Relaxed structures from a DFT study of an O vacancy near the interface of Al2O3 on GaN(0001)

They can include metastable forms and reference structures, such as a clean host or a free molecule. Learned potentials proposed many of the starting structures, and made any amorphous part.

A reaction's end (Al52Ga75H5N75O78, charge +1), relaxed in r2SCAN:
285
Lattice="11.4785 0 0 -0.4415 11.47 0 -0.3313 -0.3754 23.6772" pbc="T T T"
N 0.795 10.101 0.039
N 8.737 2.46 0.134
N 2.529 4.017 0.075
N 6.539 0.184 0.233
N 0.329 1.703 0.193
N 10.95 4.806 0.151
N 4.748 6.283 0.197
N 1.677 7.071 0.247
N 6.962 8.56 0.185
N 3.907 9.375 0.178
N 7.862 5.546 0.344
N 10.034 7.84 0.281
N 9.152 10.893 0.285
Ga 5.145 1.479 0.677
Ga 2.156 2.204 0.707
Ga 7.335 3.702 0.734
Ga 2.543 10.633 0.743
Ga 10.489 3.024 0.805
Ga 4.311 4.477 0.757
Ga 1.239 5.255 0.818
Ga 3.462 7.595 0.829
Ga 0.33 8.372 0.818
Ga 5.66 9.839 0.838
Ga 10.966 11.342 0.8
Ga 8.301 0.713 0.876
Ga 9.663 6.057 0.909
Ga 6.482 6.834 0.897
Ga 8.688 9.086 0.907
N 5.183 1.456 2.659
N 2.11 2.213 2.672
N 10.499 2.985 2.739
N 7.393 3.737 2.696
N 4.31 4.497 2.713
N 2.54 10.632 2.706
N 10.95 11.385 2.74
N 8.285 0.702 2.79
N 1.23 5.272 2.752
N 9.626 6.031 2.821
N 6.513 6.81 2.812
N 3.429 7.575 2.762
N 0.348 8.341 2.761
N 8.721 9.101 2.827
N 5.643 9.869 2.773
Ga 3.429 0.944 3.346
Ga 6.501 0.197 3.382
Ga 0.355 1.702 3.37
Ga 8.727 2.489 3.397
Ga 5.632 3.221 3.356
Ga 2.55 3.982 3.37
Ga 10.954 4.755 3.426
Ga 7.839 5.513 3.398
Ga 4.739 6.282 3.394
Ga 1.664 7.059 3.403
Ga 10.064 7.83 3.43
Ga 6.954 8.599 3.447
Ga 3.864 9.369 3.385
Ga 0.795 10.12 3.402
Ga 9.181 10.894 3.416
N 6.513 0.19 5.324
N 3.422 0.941 5.301
N 0.344 1.697 5.321
N 8.736 2.475 5.341
N 5.64 3.229 5.304
N 2.538 3.988 5.323
N 7.844 5.52 5.336
N 4.748 6.293 5.333
N 1.658 7.048 5.346
N 3.863 9.362 5.33
N 0.78 10.11 5.343
N 10.944 4.751 5.363
N 10.059 7.819 5.366
N 6.963 8.601 5.376
N 9.18 10.889 5.356
Ga 4.31 4.501 5.943
Ga 11.388 -0.082 5.998
Ga 8.282 0.685 5.978
Ga 5.181 1.451 5.959
Ga 2.101 2.204 5.977
Ga 10.507 2.964 5.993
Ga 7.401 3.741 5.973
Ga 1.226 5.266 6
Ga 9.61 6.03 5.984
Ga 6.524 6.803 5.967
Ga 3.423 7.575 5.965
Ga 0.344 8.329 6.002
Ga 8.742 9.102 5.999
Ga 5.627 9.881 5.979
Ga 2.539 10.634 5.977
N -0.082 -0.098 7.947
N 8.285 0.67 7.926
N 5.17 1.451 7.9
N 2.092 2.199 7.933
N 10.513 2.953 7.945
N 7.407 3.739 7.916
N 4.312 4.511 7.879
N 9.603 6.022 7.927
N 6.536 6.818 7.905
N 3.421 7.577 7.906
N 0.344 8.313 7.948
N 8.759 9.095 7.94
N 5.626 9.889 7.92
N 2.526 10.628 7.921
N 1.215 5.262 7.964
Ga 8.734 2.452 8.548
Ga 5.627 3.231 8.516
Ga 2.568 3.978 8.539
Ga 4.763 6.304 8.492
Ga 6.971 8.621 8.528
Ga 3.857 9.366 8.544
Ga 6.504 0.208 8.574
Ga 3.418 0.928 8.578
Ga 0.341 1.665 8.621
Ga 10.902 4.749 8.583
Ga 7.837 5.531 8.564
Ga 1.674 7.058 8.582
Ga 10.062 7.791 8.592
Ga 0.783 10.084 8.614
Ga 9.189 10.883 8.589
N 5.621 3.246 10.443
N 4.774 6.324 10.411
N 6.474 0.26 10.525
N 3.391 0.916 10.529
N 8.739 2.452 10.481
N 2.599 3.972 10.493
N 7.808 5.534 10.524
N 10.064 7.754 10.54
N 6.98 8.669 10.457
N 3.849 9.375 10.479
N 9.208 10.89 10.533
N 0.333 1.627 10.605
N 10.876 4.744 10.556
N 1.696 7.028 10.561
N 0.792 10.017 10.574
Ga 7.389 3.718 11.038
Ga 1.226 5.213 10.996
Ga 10.478 2.926 11.133
Ga 4.372 4.562 11.061
Ga 6.503 6.869 11.072
Ga 3.486 7.591 11.087
Ga 8.767 9.111 11.092
Ga 5.623 9.927 11.07
Ga 8.274 0.674 11.186
Ga 5.117 1.522 11.18
Ga 2.108 2.205 11.157
Ga 0.335 8.234 11.247
Ga 2.53 10.603 11.197
Ga 9.534 6.021 11.265
Ga -0.517 11.267 11.298
H 8.318 0.627 12.72
O 1.143 5.01 12.827
O 6.574 7.383 12.838
O 7.314 3.333 12.854
O 4.813 4.804 12.894
O 3.883 7.521 12.889
O 9.07 8.963 12.92
O 5.319 10.01 12.883
O 4.684 1.979 12.966
O 1.822 2.408 12.988
O 10.421 2.99 13.07
O 9.037 6.137 13.122
O 0.23 7.838 13.149
O -0.253 10.696 13.095
O 2.548 10.81 13.075
Al 8.135 7.67 13.65
Al 5.615 3.324 13.719
Al 0.556 3.559 13.768
Al 5.293 8.401 13.803
Al 8.75 2.885 13.851
Al 4.052 6.076 13.902
Al 0.868 6.37 13.913
Al 4.14 10.901 13.957
Al 10.571 9.181 14.062
Al 1.139 11.097 14.291
Al 2.947 2.335 14.37
O 2.452 6.198 14.747
O 8.693 1.335 14.758
O -0.255 5.23 14.812
O 6.967 8.631 14.843
O 4.12 3.603 14.927
Al 9.376 5.741 14.883
O 5.577 0.467 14.987
O 4.253 9.427 14.984
O 8.973 4.032 15.125
O 5.081 6.867 15.074
O 9.666 7.633 15.083
O 3.116 0.701 15.164
O 0.467 0.754 15.188
O 6.66 2.961 15.189
O 0.727 9.584 15.224
O 9.462 10.247 15.215
O 1.437 3.106 15.305
Al 10.189 0.499 15.361
Al 7.055 1.175 15.571
O 7.548 5.961 15.65
Al 7.972 9.648 15.918
Al 6.51 7.335 16.117
Al 7.466 4.223 16.206
Al 4.537 0.842 16.473
Al 2.454 6.52 16.483
Al 0.683 1.997 16.597
Al 4.263 3.959 16.632
Al -0.098 5.107 16.607
O 7.271 11.095 16.55
Al 4.099 9.174 16.673
O 10.377 1.466 16.824
O 9.77 5.837 16.908
O 0.763 6.584 16.851
O 2.632 8.223 16.872
Al 0.984 9.043 16.879
Al 9.628 7.63 16.985
O 7.982 8.286 17.065
O 6.17 1.448 17.195
O 3.821 2.365 17.24
O 5.863 4.526 17.215
O 3.189 5.197 17.397
O 5.358 8.077 17.367
O 10.766 8.912 17.433
O 0.073 3.596 17.481
O 4.002 10.772 17.467
O 8.523 3.819 17.697
Al 9.558 2.451 17.991
Al 7.153 0.354 18.058
O 1.553 1.418 18.122
O 1.562 9.849 18.467
Al 9.094 5.377 18.581
O 8.49 1.198 18.749
Al 3.211 2.295 18.888
Al 5.762 4.658 18.964
O 9.659 7.202 18.967
Al 5.101 7.704 19.086
Al 10.275 9.336 19.101
Al 1.541 -0.028 19.197
O 5.918 10.806 19.265
O -0.626 11.05 19.273
Al 0.298 3.505 19.371
O 2.13 3.686 19.372
O 10.688 4.977 19.413
Al 2.907 5.335 19.376
O 4.634 6.029 19.36
O 8.684 10.142 19.372
Al 4.096 10.668 19.36
O 10.56 2.219 19.479
O 7.452 5.132 19.513
O 1.651 6.642 19.467
O 3.765 8.827 19.451
O 3.397 0.618 19.605
O 4.803 3.301 19.649
Al 9.864 0.509 19.66
Al 1.939 8.45 19.65
Al -0.24 6.688 19.822
O 6.574 8.053 19.936
Al 7.117 9.682 19.881
O 0.098 8.508 20.061
O 1.572 -0.276 21.128
Al 7.452 4.345 21.07
O 6.917 2.581 21.256
O 0.532 3.692 21.313
O 3.092 5.151 21.308
O 3.987 10.654 21.332
O 9.316 0.619 21.407
Al 5.152 3.019 21.549
O 2.043 8.666 21.466
O 3.408 2.306 21.563
O 9.065 3.805 21.565
O 5.813 4.807 21.604
O 10.704 6.357 21.55
O 7.191 9.807 21.648
Al 3.15 0.464 21.675
O 4.875 7.666 21.733
O 10.043 9.291 21.745
Al 0.459 9.589 21.77
Al 2.231 3.675 21.86
Al 6.758 8.02 21.904
Al 8.474 2.098 21.964
Al 10.629 4.594 21.956
Al 4.505 5.947 22.017
Al 3.686 9.015 21.994
Al 9.443 7.531 22.106
Al 8.756 10.451 22.144
H -0.015 1.307 22.849
H 6.246 -0.281 22.893
H 1.349 6.726 22.904
H 7.558 5.441 23.037
N 3.083 0.523 23.647
N 5.273 2.861 23.62

A reaction's end (Al52Ga75H5N75O78, charge +1), relaxed in r2SCAN:
285
Lattice="11.4785 0 0 -0.4415 11.47 0 -0.3313 -0.3754 23.6772" pbc="T T T"
N 0.803 10.08 0.03
N 8.77 2.437 0.124
N 2.538 4.018 0.085
N 4.755 6.294 0.141
N 6.549 0.172 0.242
N 0.351 1.687 0.184
N 10.982 4.792 0.153
N 1.698 7.066 0.243
N 3.934 9.369 0.163
N 10.036 7.825 0.267
N 6.982 8.55 0.274
N 9.158 10.875 0.281
Ga 5.156 1.478 0.681
Ga 2.171 2.2 0.706
Ga 7.366 3.708 0.678
Ga 4.323 4.484 0.739
Ga 2.554 10.62 0.734
Ga 10.506 3.011 0.79
Ga 1.247 5.255 0.828
Ga 9.582 6 0.78
Ga 6.563 6.713 0.775
Ga 3.487 7.589 0.821
Ga 0.336 8.344 0.81
Ga 10.978 11.333 0.791
Ga 8.316 0.715 0.871
Ga 8.726 9.077 0.934
Ga 5.667 9.835 0.869
N 5.194 1.442 2.66
N 2.123 2.204 2.669
N 10.516 2.97 2.728
N 7.407 3.724 2.661
N 4.32 4.493 2.696
N 9.613 6.01 2.733
N 6.543 6.768 2.725
N 2.55 10.619 2.697
N 10.962 11.375 2.731
N 8.298 0.687 2.786
N 1.242 5.267 2.756
N 3.448 7.567 2.751
N 0.36 8.325 2.752
N 8.742 9.091 2.838
N 5.653 9.857 2.788
Ga 3.439 0.933 3.342
Ga 5.647 3.216 3.331
Ga 6.516 0.188 3.383
Ga 0.367 1.694 3.364
Ga 8.74 2.481 3.376
Ga 2.562 3.976 3.363
Ga 10.95 4.752 3.388
Ga 7.853 5.49 3.368
Ga 4.77 6.272 3.36
Ga 1.682 7.05 3.397
Ga 10.074 7.792 3.397
Ga 6.967 8.559 3.407
Ga 3.872 9.358 3.385
Ga 0.802 10.107 3.394
Ga 9.196 10.886 3.417
N 6.526 0.182 5.323
N 3.431 0.933 5.298
N 0.356 1.689 5.317
N 8.748 2.468 5.325
N 5.651 3.222 5.287
N 2.55 3.98 5.316
N 10.95 4.746 5.338
N 7.857 5.51 5.312
N 4.765 6.287 5.308
N 1.671 7.042 5.34
N 10.073 7.799 5.342
N 6.973 8.581 5.346
N 3.871 9.354 5.328
N 0.79 10.102 5.338
N 9.194 10.88 5.355
Ga 4.323 4.496 5.927
Ga -0.077 -0.087 5.997
Ga 8.297 0.68 5.968
Ga 5.191 1.446 5.95
Ga 2.112 2.198 5.975
Ga 10.518 2.959 5.98
Ga 7.413 3.732 5.955
Ga 1.233 5.258 5.985
Ga 9.619 6.018 5.971
Ga 6.538 6.789 5.951
Ga 3.438 7.564 5.954
Ga 0.353 8.319 5.989
Ga 8.754 9.086 5.973
Ga 5.642 9.866 5.959
Ga 2.548 10.627 5.976
N 8.3 0.668 7.916
N 5.179 1.449 7.894
N 2.102 2.197 7.934
N 10.524 2.947 7.94
N 7.419 3.734 7.901
N 4.319 4.507 7.869
N 9.612 6.017 7.917
N 6.547 6.809 7.891
N 3.43 7.571 7.899
N 0.352 8.312 7.94
N 8.772 9.088 7.921
N 5.637 9.879 7.904
N 2.537 10.628 7.923
N -0.067 -0.097 7.951
N 1.222 5.256 7.955
Ga 8.742 2.449 8.543
Ga 5.64 3.231 8.504
Ga 2.575 3.975 8.54
Ga 4.773 6.297 8.482
Ga 6.984 8.613 8.508
Ga 3.867 9.362 8.535
Ga 6.517 0.201 8.55
Ga 3.427 0.93 8.584
Ga 0.356 1.667 8.63
Ga 10.91 4.744 8.576
Ga 7.847 5.523 8.554
Ga 1.68 7.053 8.571
Ga 10.071 7.785 8.582
Ga 0.796 10.082 8.614
Ga 9.2 10.878 8.576
N 5.636 3.253 10.43
N 4.782 6.32 10.403
N 6.994 8.663 10.44
N 6.494 0.249 10.496
N 3.403 0.928 10.54
N 8.742 2.452 10.482
N 2.601 3.974 10.503
N 7.816 5.531 10.516
N 10.073 7.753 10.537
N 3.855 9.377 10.476
N 9.222 10.888 10.524
N 0.351 1.637 10.63
N 10.878 4.741 10.551
N 1.696 7.028 10.556
N 0.804 10.021 10.58
Ga 1.226 5.215 10.999
Ga 5.638 9.922 11.042
Ga 10.477 2.928 11.138
Ga 7.395 3.719 11.051
Ga 4.378 4.557 11.055
Ga 6.512 6.867 11.054
Ga 3.489 7.587 11.07
Ga 8.777 9.111 11.081
Ga 8.283 0.667 11.175
Ga 5.154 1.518 11.162
Ga 2.128 2.215 11.208
Ga 0.342 8.239 11.246
Ga 2.541 10.615 11.204
Ga 9.537 6.018 11.259
Ga -0.508 11.273 11.295
H 8.313 0.615 12.71
O 1.091 5.037 12.834
O 6.577 7.385 12.821
O 4.82 1.915 12.946
O 7.322 3.38 12.882
O 4.765 4.772 12.901
O 3.871 7.504 12.875
O 9.075 8.972 12.917
O 5.346 9.998 12.86
O 1.836 2.469 13.054
O 10.392 3.009 13.082
O 9.026 6.134 13.124
O -0.248 10.718 13.098
O 2.557 10.856 13.093
O 0.22 7.869 13.165
Al 8.136 7.678 13.636
Al 5.604 3.312 13.73
Al 0.502 3.599 13.785
Al 5.281 8.38 13.774
Al 8.734 2.906 13.883
Al 4.012 6.057 13.896
Al 0.826 6.388 13.93
Al 4.182 10.909 13.903
Al 10.57 9.214 14.053
Al 1.132 11.155 14.305
Al 2.822 2.426 14.545
O 8.648 1.338 14.76
O -0.307 5.248 14.826
O 2.416 6.207 14.752
O 6.961 8.616 14.84
Al 9.33 5.733 14.889
O 4.236 9.425 14.937
O 5.526 0.465 15.013
O 4.107 3.621 14.986
O 5.072 6.846 15.037
O 9.64 7.618 15.101
O 0.404 0.802 15.166
O 3.023 0.774 15.236
O 6.632 2.989 15.236
O 8.979 4.012 15.2
O 9.44 10.237 15.224
O 0.709 9.649 15.25
Al 10.136 0.496 15.368
O 1.335 3.17 15.375
Al 7.012 1.184 15.579
O 7.527 5.934 15.652
Al 7.948 9.635 15.931
Al 6.483 7.307 16.078
Al 7.462 4.221 16.296
Al 4.486 0.854 16.482
Al 2.41 6.495 16.495
Al 0.608 1.97 16.63
Al -0.175 5.057 16.628
Al 4.048 9.177 16.618
O 7.245 11.087 16.553
Al 4.35 3.984 16.711
O 10.317 1.4 16.866
O 0.745 6.475 16.911
O 2.577 8.222 16.853
Al 0.97 9.113 16.901
O 9.724 5.836 16.999
Al 9.611 7.614 16.985
O 7.957 8.264 17.083
O 6.139 1.444 17.203
O 3.815 2.39 17.264
O 5.305 8.062 17.295
O 5.925 4.538 17.388
O 3.238 5.235 17.409
O 3.965 10.761 17.446
O -0.072 3.535 17.512
O 10.769 8.869 17.47
O 8.492 3.822 17.804
Al 9.578 2.468 18.025
Al 7.147 0.374 18.056
O 1.509 1.408 18.118
O 1.571 9.868 18.489
Al 9.077 5.34 18.716
O 8.478 1.199 18.77
Al 3.257 2.326 18.931
Al 5.031 7.667 18.979
O 9.606 7.242 19.073
Al 10.256 9.301 19.147
Al 1.519 -0.01 19.213
Al 5.867 4.627 19.21
O 2.124 3.699 19.323
H 7.459 7.568 19.317
Al 4.059 10.683 19.332
O 5.885 10.816 19.253
O -0.642 11.019 19.293
Al 0.3 3.487 19.4
O 10.73 4.993 19.432
Al 2.902 5.341 19.359
O 4.644 6.028 19.402
O 3.789 8.829 19.432
O 8.659 10.126 19.373
O 10.566 2.195 19.521
O 1.668 6.666 19.459
O 3.377 0.628 19.595
O 6.672 8.047 19.649
Al 9.858 0.504 19.666
O 4.806 3.239 19.673
Al 1.948 8.457 19.655
O 7.535 5.202 19.775
Al -0.218 6.69 19.843
Al 7.09 9.764 19.906
O 0.121 8.507 20.085
O 1.572 -0.27 21.134
O 0.562 3.674 21.31
O 3.031 5.192 21.291
O 3.994 10.674 21.307
O 9.274 0.601 21.397
O 6.931 2.69 21.393
O 5.691 4.821 21.497
O 2.088 8.679 21.458
O 3.394 2.314 21.564
Al 5.173 3.019 21.571
O 9.138 3.801 21.572
Al 7.493 4.62 21.616
O 10.713 6.357 21.565
O 7.147 9.776 21.647
Al 3.149 0.477 21.68
O 4.991 7.723 21.667
O 10.037 9.305 21.714
Al 0.478 9.59 21.77
Al 8.497 2.143 21.937
Al 2.243 3.69 21.882
Al 10.667 4.577 21.967
Al 4.468 5.993 21.957
Al 3.732 9.042 21.986
Al 9.465 7.551 22.1
Al 6.817 8.026 22.108
Al 8.745 10.451 22.146
H 0.01 1.295 22.84
H 6.247 -0.282 22.901
H 1.37 6.709 22.9
N 3.095 0.512 23.645
N 5.265 2.855 23.63
N 7.54 5.09 23.625

A reaction's end (Al52Ga75H5N75O78, charge +1), relaxed in r2SCAN:
285
Lattice="11.4785 0 0 -0.4415 11.47 0 -0.3313 -0.3754 23.6772" pbc="T T T"
N 0.793 10.088 0.03
N 8.766 2.433 0.12
N 2.53 4.009 0.089
N 10.981 4.789 0.134
N 6.978 8.531 0.112
N 6.546 0.164 0.227
N 0.345 1.685 0.185
N 4.734 6.272 0.163
N 1.687 7.067 0.247
N 3.905 9.373 0.189
N 10.032 7.827 0.257
N 9.155 10.88 0.274
Ga 5.153 1.468 0.682
Ga 2.163 2.196 0.712
Ga 7.362 3.709 0.665
Ga 6.558 6.717 0.719
Ga 10.502 3.01 0.785
Ga 4.315 4.466 0.751
Ga 1.241 5.251 0.824
Ga 9.578 5.988 0.759
Ga 3.478 7.583 0.83
Ga 0.342 8.355 0.828
Ga 5.669 9.816 0.828
Ga 2.54 10.63 0.753
Ga 10.969 11.336 0.798
Ga 8.308 0.714 0.866
Ga 8.689 9.078 0.88
N 7.402 3.726 2.648
N 5.19 1.435 2.659
N 2.117 2.201 2.674
N 10.51 2.971 2.723
N 4.314 4.485 2.704
N 9.608 6.01 2.713
N 6.541 6.775 2.683
N 2.541 10.621 2.709
N 10.955 11.373 2.734
N 8.291 0.686 2.78
N 1.235 5.266 2.752
N 3.44 7.563 2.756
N 0.351 8.327 2.755
N 8.725 9.086 2.793
N 5.657 9.844 2.752
Ga 3.434 0.934 3.35
Ga 5.646 3.211 3.33
Ga 7.845 5.496 3.35
Ga 4.772 6.27 3.347
Ga 6.511 0.177 3.372
Ga 0.36 1.694 3.367
Ga 8.733 2.482 3.37
Ga 2.555 3.974 3.367
Ga 10.943 4.753 3.383
Ga 1.675 7.046 3.401
Ga 10.058 7.794 3.382
Ga 6.961 8.553 3.396
Ga 3.872 9.356 3.376
Ga 0.795 10.109 3.404
Ga 9.184 10.878 3.403
N 6.52 0.176 5.313
N 3.427 0.933 5.302
N 0.35 1.689 5.318
N 8.742 2.467 5.319
N 5.649 3.219 5.284
N 2.544 3.98 5.319
N 10.943 4.747 5.332
N 7.851 5.511 5.296
N 4.765 6.286 5.298
N 1.666 7.041 5.341
N 10.064 7.8 5.327
N 6.969 8.579 5.334
N 3.87 9.354 5.32
N 0.786 10.101 5.342
N 9.187 10.875 5.343
Ga 4.321 4.496 5.925
Ga 6.534 6.788 5.948
Ga 3.437 7.563 5.95
Ga -0.085 -0.088 5.996
Ga 8.291 0.677 5.963
Ga 5.19 1.443 5.951
Ga 2.107 2.197 5.979
Ga 10.511 2.96 5.979
Ga 7.41 3.734 5.952
Ga 1.227 5.257 5.988
Ga 9.612 6.019 5.965
Ga 0.345 8.317 5.988
Ga 8.747 9.084 5.972
Ga 5.639 9.863 5.96
Ga 2.547 10.625 5.977
N -0.072 -0.098 7.948
N 8.294 0.667 7.912
N 5.177 1.448 7.894
N 2.099 2.197 7.935
N 10.52 2.949 7.937
N 7.416 3.736 7.898
N 4.317 4.508 7.866
N 9.608 6.018 7.912
N 6.544 6.81 7.889
N 3.428 7.571 7.896
N 0.348 8.31 7.939
N 8.767 9.087 7.918
N 5.635 9.878 7.904
N 2.535 10.626 7.922
N 1.218 5.257 7.956
Ga 8.739 2.449 8.543
Ga 5.637 3.231 8.506
Ga 2.574 3.976 8.541
Ga 4.77 6.298 8.487
Ga 6.98 8.612 8.514
Ga 3.865 9.36 8.54
Ga 6.513 0.201 8.557
Ga 3.425 0.929 8.585
Ga 0.351 1.667 8.629
Ga 10.906 4.746 8.577
Ga 7.844 5.524 8.557
Ga 1.679 7.053 8.574
Ga 10.066 7.785 8.584
Ga 0.792 10.081 8.613
Ga 9.195 10.877 8.576
N 5.634 3.255 10.432
N 4.781 6.323 10.407
N 6.99 8.664 10.445
N 6.487 0.251 10.504
N 3.4 0.926 10.541
N 8.74 2.452 10.48
N 2.602 3.976 10.503
N 7.814 5.532 10.518
N 10.07 7.753 10.537
N 3.854 9.375 10.48
N 9.218 10.887 10.522
N 0.347 1.638 10.626
N 10.876 4.744 10.551
N 1.698 7.029 10.558
N 0.803 10.021 10.577
Ga 1.225 5.216 11
Ga 10.475 2.929 11.139
Ga 7.394 3.719 11.053
Ga 4.379 4.56 11.065
Ga 6.51 6.868 11.068
Ga 3.49 7.587 11.086
Ga 8.774 9.111 11.087
Ga 5.635 9.922 11.056
Ga 8.281 0.668 11.178
Ga 5.146 1.524 11.174
Ga 2.124 2.215 11.202
Ga 0.34 8.239 11.247
Ga 2.54 10.613 11.206
Ga 9.535 6.019 11.268
Ga -0.51 11.274 11.292
H 8.318 0.614 12.712
O 1.097 5.034 12.835
O 6.58 7.385 12.834
O 4.787 1.954 12.95
O 7.323 3.378 12.883
O 4.78 4.792 12.906
O 3.879 7.509 12.89
O 9.074 8.969 12.919
O 5.341 9.996 12.874
O 1.835 2.459 13.045
O 10.396 3.014 13.082
O 9.028 6.132 13.13
O -0.246 10.72 13.092
O 2.562 10.845 13.094
O 0.22 7.866 13.162
Al 5.608 3.329 13.738
Al 8.139 7.677 13.653
Al 0.513 3.593 13.785
Al 5.292 8.382 13.799
Al 8.738 2.914 13.885
Al 4.022 6.065 13.918
Al 0.831 6.387 13.929
Al 4.175 10.894 13.928
Al 10.573 9.216 14.053
Al 1.135 11.157 14.299
Al 2.85 2.42 14.52
O 8.651 1.346 14.756
O -0.299 5.253 14.83
O 2.417 6.21 14.757
Al 9.335 5.738 14.901
O 6.963 8.619 14.854
O 5.534 0.475 15.004
O 4.112 3.637 14.985
O 4.254 9.424 14.972
O 5.071 6.857 15.073
O 9.635 7.622 15.103
O 0.409 0.8 15.167
O 3.037 0.767 15.226
O 6.634 2.998 15.242
O 8.979 4.018 15.203
O 0.715 9.646 15.235
O 9.446 10.245 15.215
Al 10.138 0.504 15.366
O 1.355 3.163 15.363
Al 7.018 1.19 15.582
O 7.528 5.946 15.665
Al 7.958 9.644 15.931
Al 6.494 7.322 16.122
Al 7.464 4.232 16.303
Al 4.498 0.849 16.484
Al 2.416 6.495 16.502
O 7.259 11.099 16.549
Al 0.619 1.978 16.621
Al -0.173 5.065 16.63
Al 4.355 3.986 16.711
Al 4.071 9.162 16.658
O 10.321 1.414 16.86
O 0.752 6.475 16.93
O 2.586 8.221 16.853
Al 0.982 9.114 16.884
O 9.726 5.836 16.993
Al 9.607 7.614 16.999
O 7.966 8.29 17.094
O 6.145 1.441 17.205
O 3.826 2.388 17.259
O 5.925 4.545 17.393
O 3.238 5.229 17.412
O 5.337 8.07 17.366
O 10.778 8.874 17.44
O -0.056 3.542 17.503
O 3.975 10.763 17.455
O 8.491 3.84 17.811
Al 9.574 2.48 18.021
Al 7.154 0.369 18.06
O 1.525 1.415 18.112
O 1.561 9.872 18.473
Al 9.066 5.368 18.735
O 8.478 1.21 18.769
Al 3.261 2.32 18.921
O 9.663 7.227 19.055
Al 5.071 7.685 19.075
Al 10.273 9.306 19.106
Al 1.531 -0.007 19.199
Al 5.861 4.645 19.21
O 5.912 10.796 19.247
O 2.129 3.693 19.319
O 8.684 10.127 19.34
Al 4.085 10.67 19.34
O -0.626 11.023 19.287
Al 0.308 3.474 19.385
O 10.727 4.974 19.45
Al 2.905 5.34 19.353
O 4.631 6.024 19.421
O 3.756 8.834 19.433
O 10.573 2.189 19.502
O 1.673 6.669 19.459
Al 9.864 0.501 19.642
O 3.391 0.621 19.6
Al 1.944 8.466 19.643
O 4.811 3.24 19.679
O 7.535 5.164 19.82
Al -0.191 6.681 19.8
Al 7.12 9.675 19.834
O 6.526 8.059 19.972
O 0.111 8.515 20.078
O 1.569 -0.247 21.134
O 0.559 3.627 21.306
O 2.991 5.168 21.297
O 3.988 10.662 21.329
O 9.313 0.613 21.387
O 6.925 2.672 21.407
O 5.67 4.814 21.528
O 2.036 8.689 21.463
O 3.396 2.306 21.57
Al 5.159 3.011 21.566
O 9.14 3.774 21.569
Al 7.47 4.537 21.597
O 10.772 6.341 21.552
O 7.214 9.803 21.612
Al 3.152 0.478 21.678
H 8.109 7.239 21.667
O 4.802 7.687 21.737
O 10.04 9.314 21.725
Al 0.482 9.627 21.761
Al 8.507 2.123 21.933
Al 2.229 3.663 21.884
Al 10.673 4.549 21.939
Al 6.581 8.138 21.889
Al 4.407 5.951 21.983
Al 3.648 9.05 22.016
Al 9.68 7.595 22.124
Al 8.753 10.48 22.14
H 0.009 1.294 22.841
H 6.245 -0.272 22.885
H 1.361 6.712 22.904
N 3.089 0.511 23.649
N 5.26 2.846 23.633
N 7.544 5.094 23.582
